Relaxed structures: CdCl2 on GaGeTe

In the stack, the two sheets are strained by up to about 3% to share a cell.

The stack (Cd13Cl26Ga24Ge24Te24), relaxed in r2SCAN+rVV10:
111
Lattice="13.9159 0 0 6.9579 12.0515 0 0 0 28.7276" pbc="T T F"
Te 2.319 0 6.985
Te 9.277 0 6.985
Te 5.798 2.008 6.985
Te 12.756 2.009 6.985
Te 2.319 4.017 6.985
Te 9.277 4.017 6.985
Te 5.798 6.026 6.985
Te 12.756 6.026 6.985
Te 9.277 8.034 6.985
Te 16.235 8.034 6.985
Te 5.798 10.043 6.985
Te 12.756 10.043 6.985
Ga 4.639 0 8.264
Ga 11.597 0 8.264
Ga 1.16 2.009 8.264
Ga 8.118 2.009 8.264
Ga 4.638 4.017 8.264
Ga 11.597 4.017 8.264
Ga 8.118 6.026 8.264
Ga 15.075 6.026 8.263
Ga 4.638 8.034 8.264
Ga 11.597 8.034 8.264
Ga 8.118 10.043 8.264
Ga 15.076 10.043 8.263
Ge 4.639 0 10.686
Ge 11.596 0 10.686
Ge 1.16 2.009 10.686
Ge 8.118 2.009 10.686
Ge 4.638 4.017 10.685
Ge 11.597 4.017 10.685
Ge 8.118 6.026 10.686
Ge 15.075 6.026 10.685
Ge 4.638 8.034 10.685
Ge 11.597 8.034 10.685
Ge 8.118 10.043 10.686
Ge 15.076 10.043 10.685
Ge 0 0 11.491
Ge 6.959 -0.001 11.49
Ge 3.479 2.008 11.491
Ge 10.438 2.009 11.49
Ge 6.957 4.017 11.49
Ge 13.916 4.018 11.491
Ge 3.478 6.026 11.491
Ge 10.437 6.027 11.49
Ge 6.957 8.034 11.491
Ge 13.916 8.034 11.491
Ge 10.437 10.043 11.491
Ge 17.395 10.042 11.491
Ga 0 0 13.916
Ga 3.476 2.007 13.913
Ga 10.439 2.008 13.911
Ga 6.956 4.017 13.909
Ga 13.916 4.018 13.914
Ga 10.438 6.029 13.912
Ga 17.392 6.025 13.913
Ga 6.957 8.036 13.914
Ga 13.917 8.034 13.914
Ga 10.437 10.043 13.915
Ga 17.396 10.041 13.914
Ga 13.917 12.049 13.911
Te 9.284 0.002 15.181
Te 5.801 2.002 15.175
Te 12.759 2.015 15.189
Te 2.318 4.014 15.191
Te 9.275 4.022 15.172
Te 5.791 6.022 15.182
Te 12.755 6.03 15.191
Te 9.272 8.036 15.189
Te 16.235 8.033 15.194
Te 12.761 10.04 15.191
Te 19.713 10.044 15.194
Te 9.279 12.048 15.194
Cl 12.08 0.781 18.835
Cl 1.915 1.721 18.831
Cl 13.158 4.49 18.833
Cl 16.905 5.431 18.832
Cl 6.744 6.352 18.845
Cl 10.487 7.272 18.837
Cl 14.223 8.204 18.829
Cl 17.972 9.13 18.829
Cl 7.805 10.058 18.828
Cl 11.545 10.991 18.835
Cl 15.285 11.909 18.845
Cl 5.659 2.653 18.851
Cl 9.41 3.562 18.856
Cd 0.311 0.169 20.269
Cd 4.055 1.098 20.275
Cd 7.803 2.023 20.279
Cd 11.552 2.95 20.275
Cd 15.297 3.877 20.271
Cd 5.126 4.807 20.275
Cd 8.875 5.733 20.277
Cd 12.62 6.659 20.271
Cd 16.366 7.587 20.27
Cd 6.197 8.515 20.273
Cd 9.943 9.44 20.271
Cd 13.689 10.367 20.272
Cd 17.438 11.294 20.271
Cl 6.196 0.481 21.71
Cl 9.944 1.405 21.708
Cl 13.69 2.33 21.707
Cl 3.52 3.26 21.71
Cl 7.269 4.189 21.71
Cl 11.015 5.113 21.707
Cl 14.761 6.039 21.707
Cl 4.593 6.967 21.708
Cl 8.34 7.897 21.708
Cl 12.085 8.824 21.706
Cl 15.832 9.749 21.706
Cl 19.578 10.675 21.706
Cl 9.407 11.604 21.707
